Relaxed structures from a DFT study of Re on Al's site in NiAl (Pm-3m)

They can include metastable forms and reference structures, such as a clean host or a free molecule. Learned potentials proposed many of the starting structures, and made any amorphous part.

A periodic cell (Al63Ni64Re, net moment 1.9 μB), relaxed in r2SCAN:
128
Lattice="11.4544 0 0 0 11.4544 0 0 0 11.4544" pbc="T T T"
Ni 5.736 0.001 0.001
Ni 8.582 0.001 0.001
Ni 5.736 2.863 0.001
Ni 8.582 2.863 0.001
Ni 0.001 5.736 0.001
Ni 2.863 5.736 0.001
Ni 0.001 8.582 0.001
Ni 2.863 8.582 0.001
Re 1.432 1.432 1.432
Al 4.283 1.432 1.432
Al 7.159 1.432 1.432
Al 10.035 1.432 1.432
Al 1.432 4.283 1.432
Al 4.304 4.304 1.432
Al 7.159 4.298 1.432
Al 10.014 4.304 1.432
Al 1.432 7.159 1.432
Al 4.298 7.159 1.432
Al 7.159 7.159 1.432
Al 10.02 7.159 1.432
Al 1.432 10.035 1.432
Al 4.304 10.014 1.432
Al 7.159 10.02 1.432
Al 10.014 10.014 1.432
Ni 5.736 0.001 2.863
Ni 8.582 0.001 2.863
Ni 2.88 2.88 2.88
Ni 5.736 2.863 2.863
Ni 8.582 2.863 2.863
Ni 11.438 2.88 2.88
Ni 0.001 5.736 2.863
Ni 2.863 5.736 2.863
Ni 5.731 5.731 2.865
Ni 8.587 5.731 2.865
Ni 0.001 8.582 2.863
Ni 2.863 8.582 2.863
Ni 5.731 8.587 2.865
Ni 8.587 8.587 2.865
Ni 2.88 11.438 2.88
Ni 11.438 11.438 2.88
Al 1.432 1.432 4.283
Al 4.304 1.432 4.304
Al 7.159 1.432 4.298
Al 10.014 1.432 4.304
Al 1.432 4.304 4.304
Al 4.301 4.301 4.301
Al 7.159 4.297 4.297
Al 10.017 4.301 4.301
Al 1.432 7.159 4.298
Al 4.297 7.159 4.297
Al 7.159 7.159 4.301
Al 10.021 7.159 4.297
Al 1.432 10.014 4.304
Al 4.301 10.017 4.301
Al 7.159 10.021 4.297
Al 10.017 10.017 4.301
Ni 0.001 0.001 5.736
Ni 2.863 0.001 5.736
Ni 0.001 2.863 5.736
Ni 2.863 2.863 5.736
Ni 5.731 2.865 5.731
Ni 8.587 2.865 5.731
Ni 2.865 5.731 5.731
Ni 5.726 5.726 5.726
Ni 8.592 5.726 5.726
Ni 11.453 5.731 5.731
Ni 2.865 8.587 5.731
Ni 5.726 8.592 5.726
Ni 8.592 8.592 5.726
Ni 11.453 8.587 5.731
Ni 5.731 11.453 5.731
Ni 8.587 11.453 5.731
Al 1.432 1.432 7.159
Al 4.298 1.432 7.159
Al 7.159 1.432 7.159
Al 10.02 1.432 7.159
Al 1.432 4.298 7.159
Al 4.297 4.297 7.159
Al 7.159 4.301 7.159
Al 10.021 4.297 7.159
Al 1.432 7.159 7.159
Al 4.301 7.159 7.159
Al 7.159 7.159 7.159
Al 10.017 7.159 7.159
Al 1.432 10.02 7.159
Al 4.297 10.021 7.159
Al 7.159 10.017 7.159
Al 10.021 10.021 7.159
Ni 0.001 0.001 8.582
Ni 2.863 0.001 8.582
Ni 0.001 2.863 8.582
Ni 2.863 2.863 8.582
Ni 5.731 2.865 8.587
Ni 8.587 2.865 8.587
Ni 2.865 5.731 8.587
Ni 5.726 5.726 8.592
Ni 8.592 5.726 8.592
Ni 11.453 5.731 8.587
Ni 2.865 8.587 8.587
Ni 5.726 8.592 8.592
Ni 8.592 8.592 8.592
Ni 11.453 8.587 8.587
Ni 5.731 11.453 8.587
Ni 8.587 11.453 8.587
Al 1.432 1.432 10.035
Al 4.304 1.432 10.014
Al 7.159 1.432 10.02
Al 10.014 1.432 10.014
Al 1.432 4.304 10.014
Al 4.301 4.301 10.017
Al 7.159 4.297 10.021
Al 10.017 4.301 10.017
Al 1.432 7.159 10.02
Al 4.297 7.159 10.021
Al 7.159 7.159 10.017
Al 10.021 7.159 10.021
Al 1.432 10.014 10.014
Al 4.301 10.017 10.017
Al 7.159 10.021 10.021
Al 10.017 10.017 10.017
Ni 2.88 2.88 11.438
Ni 11.438 2.88 11.438
Ni 2.88 11.438 11.438
Ni 11.438 11.438 11.438
Ni 5.731 5.731 11.453
Ni 8.587 5.731 11.453
Ni 5.731 8.587 11.453
Ni 8.587 8.587 11.453

A periodic cell (Al63Ni64Re, net moment 1.2 μB), relaxed in RPBE:
128
Lattice="11.6656 0 0 0 11.6656 0 0 0 11.6656" pbc="T T T"
Ni 5.842 0.003 0.003
Ni 8.74 0.003 0.003
Ni 5.842 2.914 0.003
Ni 8.74 2.914 0.003
Ni 0.003 5.842 0.003
Ni 2.914 5.842 0.003
Ni 0.003 8.74 0.003
Ni 2.914 8.74 0.003
Re 1.458 1.458 1.458
Al 4.349 1.458 1.458
Al 7.291 1.458 1.458
Al 10.233 1.458 1.458
Al 1.458 4.349 1.458
Al 4.382 4.382 1.458
Al 7.291 4.377 1.458
Al 10.199 4.382 1.458
Al 1.458 7.291 1.458
Al 4.377 7.291 1.458
Al 7.291 7.291 1.458
Al 10.205 7.291 1.458
Al 1.458 10.233 1.458
Al 4.382 10.199 1.458
Al 7.291 10.205 1.458
Al 10.199 10.199 1.458
Ni 5.842 0.003 2.914
Ni 8.74 0.003 2.914
Ni 2.932 2.932 2.932
Ni 5.842 2.914 2.914
Ni 8.74 2.914 2.914
Ni 11.65 2.932 2.932
Ni 0.003 5.842 2.914
Ni 2.914 5.842 2.914
Ni 5.837 5.837 2.918
Ni 8.745 5.837 2.918
Ni 0.003 8.74 2.914
Ni 2.914 8.74 2.914
Ni 5.837 8.745 2.918
Ni 8.745 8.745 2.918
Ni 2.932 11.65 2.932
Ni 11.65 11.65 2.932
Al 1.458 1.458 4.349
Al 4.382 1.458 4.382
Al 7.291 1.458 4.377
Al 10.199 1.458 4.382
Al 1.458 4.382 4.382
Al 4.379 4.379 4.379
Al 7.291 4.375 4.375
Al 10.203 4.379 4.379
Al 1.458 7.291 4.377
Al 4.375 7.291 4.375
Al 7.291 7.291 4.381
Al 10.207 7.291 4.375
Al 1.458 10.199 4.382
Al 4.379 10.203 4.379
Al 7.291 10.207 4.375
Al 10.203 10.203 4.379
Ni 0.003 0.003 5.842
Ni 2.914 0.003 5.842
Ni 0.003 2.914 5.842
Ni 2.914 2.914 5.842
Ni 5.837 2.918 5.837
Ni 8.745 2.918 5.837
Ni 2.918 5.837 5.837
Ni 5.83 5.83 5.83
Ni 8.752 5.83 5.83
Ni 11.664 5.837 5.837
Ni 2.918 8.745 5.837
Ni 11.664 8.745 5.837
Ni 5.83 8.752 5.83
Ni 8.752 8.752 5.83
Ni 5.837 11.664 5.837
Ni 8.745 11.664 5.837
Al 1.458 1.458 7.291
Al 4.377 1.458 7.291
Al 7.291 1.458 7.291
Al 10.205 1.458 7.291
Al 1.458 4.377 7.291
Al 4.375 4.375 7.291
Al 7.291 4.381 7.291
Al 10.207 4.375 7.291
Al 1.458 7.291 7.291
Al 4.381 7.291 7.291
Al 7.291 7.291 7.291
Al 10.201 7.291 7.291
Al 1.458 10.205 7.291
Al 4.375 10.207 7.291
Al 7.291 10.201 7.291
Al 10.207 10.207 7.291
Ni 0.003 0.003 8.74
Ni 2.914 0.003 8.74
Ni 0.003 2.914 8.74
Ni 2.914 2.914 8.74
Ni 5.837 2.918 8.745
Ni 8.745 2.918 8.745
Ni 2.918 5.837 8.745
Ni 11.664 5.837 8.745
Ni 2.918 8.745 8.745
Ni 11.664 8.745 8.745
Ni 5.837 11.664 8.745
Ni 8.745 11.664 8.745
Ni 5.83 5.83 8.752
Ni 8.752 5.83 8.752
Ni 5.83 8.752 8.752
Ni 8.752 8.752 8.752
Al 1.458 1.458 10.233
Al 4.382 1.458 10.199
Al 7.291 1.458 10.205
Al 10.199 1.458 10.199
Al 1.458 4.382 10.199
Al 4.379 4.379 10.203
Al 7.291 4.375 10.207
Al 10.203 4.379 10.203
Al 1.458 7.291 10.205
Al 4.375 7.291 10.207
Al 7.291 7.291 10.201
Al 10.207 7.291 10.207
Al 1.458 10.199 10.199
Al 4.379 10.203 10.203
Al 7.291 10.207 10.207
Al 10.203 10.203 10.203
Ni 2.932 2.932 11.65
Ni 11.65 2.932 11.65
Ni 2.932 11.65 11.65
Ni 11.65 11.65 11.65
Ni 5.837 5.837 11.664
Ni 8.745 5.837 11.664
Ni 5.837 8.745 11.664
Ni 8.745 8.745 11.664
